Relaxed crystal structures

Cu4FeGe2S7 (C2), relaxed in r2SCAN:
{"group": "C2", "cell": {"a": 11.71, "b": 5.314, "c": 8.343, "beta": 98.54}, "sites": [["Cu", "4c", 0.1424, 0, 0.4332], ["Cu", "4c", 0.2118, 0.5035, 0.1427], ["Fe", "2a", 0, 0.0108, 0], ["Ge", "4c", 0.0753, 0.5198, 0.7167], ["S", "2b", 0, 0.262, 0.5], ["S", "4c", 0.0705, 0.7558, 0.2168], ["S", "4c", 0.1444, 0.2597, 0.9228], ["S", "4c", 0.2171, 0.7514, 0.6445]]}

Cu5FeS4 (P-42m), relaxed in r2SCAN:
{"group": "P-42m", "cell": {"a": 5.44, "c": 5.352}, "sites": [["Fe", "1a", 0, 0, 0], ["Cu", "1d", 0.5, 0.5, 0], ["Cu", "2e", 0.5, 0, 0], ["Cu", "2f", 0.5, 0, 0.5], ["S", "4n", 0.2446, 0.2446, 0.2543]]}

Cu5Fe3S7 (R3), relaxed in r2SCAN:
{"group": "R3", "cell": {"a": 9.901, "c": 9.159}, "sites": [["Cu", "3a", 0, 0, 0], ["Cu", "3a", 0, 0, 0.5035], ["Cu", "9b", 0.2775, 0.4307, 1.0073], ["Fe", "9b", 0.428, 0.1413, 0.0166], ["S", "3a", 0, 0, 0.2486], ["S", "9b", 0.2869, 0.4263, 0.266], ["S", "9b", 0.428, 0.1377, 0.2618]]}

CuFeS2 (P1), relaxed in r2SCAN:
{"group": "P1", "cell": {"a": 6.434, "b": 6.432, "c": 9.81, "alpha": 70.79, "beta": 83.78, "gamma": 70.75}, "sites": [["Cu", "1a", 0, 0, 0], ["Cu", "1a", 0.5002, 0.7078, 0.5975], ["Cu", "1a", 0.4952, 0.5022, -0.0018], ["Cu", "1a", 0.5006, 0.2997, 0.402], ["Cu", "1a", 0.006, 0.2003, 0.5994], ["Fe", "1a", 0.4911, 0.9, 0.1982], ["Fe", "1a", 0.0015, 0.8006, 0.4033], ["Fe", "1a", 0.0034, 0.6044, 0.797], ["Fe", "1a", -0.0015, 0.3944, 0.1995], ["Fe", "1a", 0.5005, 0.1025, 0.7978], ["S", "1a", 0.8744, 0.9754, 0.7991], ["S", "1a", 0.376, 0.8779, -0.0019], ["S", "1a", 0.8745, 0.7744, 0.204], ["S", "1a", 0.3724, 0.6783, 0.398], ["S", "1a", 0.8762, 0.577, 0.5992], ["S", "1a", 0.3744, 0.4761, 0.7964], ["S", "1a", 0.8706, 0.3764, -0.0027], ["S", "1a", 0.3748, 0.2768, 0.2008], ["S", "1a", 0.877, 0.1736, 0.3988], ["S", "1a", 0.3778, 0.0769, 0.6027]]}

Cu3Fe3Ge2S10 (P1), relaxed in r2SCAN:
{"group": "P1", "cell": {"a": 6.426, "b": 6.431, "c": 9.705, "alpha": 70.87, "beta": 83.6, "gamma": 69.49}, "sites": [["Cu", "1a", 0.5, 0.7, 0.6], ["Cu", "1a", 0.5091, 0.4848, 0.0091], ["Cu", "1a", 0.0109, 0.1733, 0.6077], ["Fe", "1a", 0.5064, 0.8925, 0.2102], ["Fe", "1a", 0.0186, 0.7979, 0.4032], ["Fe", "1a", 0.0183, 0.3784, 0.2089], ["Ge", "1a", -0.0052, 0.5823, 0.8091], ["Ge", "1a", 0.4935, 0.0666, 0.8054], ["S", "1a", 0.8784, 0.9595, 0.8126], ["S", "1a", 0.3725, 0.8627, 0.0082], ["S", "1a", 0.8877, 0.7475, 0.2115], ["S", "1a", 0.3839, 0.6668, 0.3999], ["S", "1a", 0.8824, 0.5605, 0.6047], ["S", "1a", 0.3814, 0.4614, 0.8035], ["S", "1a", 0.8869, 0.3504, 0.0031], ["S", "1a", 0.3938, 0.2642, 0.2127], ["S", "1a", 0.8875, 0.1632, 0.4011], ["S", "1a", 0.3863, 0.0745, 0.5995]]}

CuFe2S3 (Imm2), relaxed in r2SCAN:
{"group": "Imm2", "cell": {"a": 3.742, "b": 11.153, "c": 5.254}, "sites": [["Cu", "2a", 0, 0, 0], ["Fe", "4d", 0, 0.3356, 0.006], ["S", "2b", 0, 0.5, 0.2527], ["S", "4d", 0, 0.1668, 0.2538]]}

Cu3FeGeS5 (P1), relaxed in r2SCAN:
{"group": "P1", "cell": {"a": 6.438, "b": 6.446, "c": 5.269, "alpha": 65.78, "beta": 66.04, "gamma": 80.76}, "sites": [["Fe", "1a", 0, 0, 0], ["Ge", "1a", 0.4044, 0.2089, 0.1972], ["Cu", "1a", 0.8043, 0.4048, 0.4043], ["Cu", "1a", 0.205, 0.6044, 0.6176], ["Cu", "1a", 0.6054, 0.8046, 0.8161], ["S", "1a", 0.9057, 0.7048, 0.9592], ["S", "1a", 0.3007, 0.9047, 0.1615], ["S", "1a", 0.6988, 0.1034, 0.3544], ["S", "1a", 0.1098, 0.3087, 0.5468], ["S", "1a", 0.5096, 0.5032, 0.7595]]}
